Relaxed point defects in LaRh3Ru3As4 (P-6m2)

Each is one defect in a periodic cell, named by the atoms that it adds and removes. Nearby atoms may have rearranged, and its site needn't be the most stable one. Unless it was free, the lattice is the bulk crystal's, which may come from another functional.

One interstitial H atom (As8HLa2Rh6Ru6), relaxed in LDA with the lattice free:
23
Lattice="3.5527 6.1536 0 3.6093 -6.1862 0 0 0 -7.6251" pbc="T T T"
Ru 3.586 -3.675 -5.791
Ru 4.971 -1.275 -5.791
As 5.061 1.176 -5.818
As 2.021 1.175 -5.745
As 3.542 3.809 -5.745
Ru 2.151 -1.246 -5.601
As 3.717 -2.15 -3.85
H 1.768 -1.026 -3.85
La 6.976 0.07 -3.85
Rh 3.65 0.402 -3.85
Rh 2.19 2.833 -3.85
Rh 5.026 2.784 -3.85
Ru 2.151 -1.246 -2.1
As 2.021 1.175 -1.955
As 3.542 3.809 -1.955
Ru 3.586 -3.675 -1.909
Ru 4.972 -1.275 -1.909
As 5.061 1.176 -1.882
As 3.559 -2.06 -0.038
La 0.027 -0.02 -0.038
Rh 3.523 0.384 -0.038
Rh 2.125 2.871 -0.038
Rh 4.978 2.904 -0.038
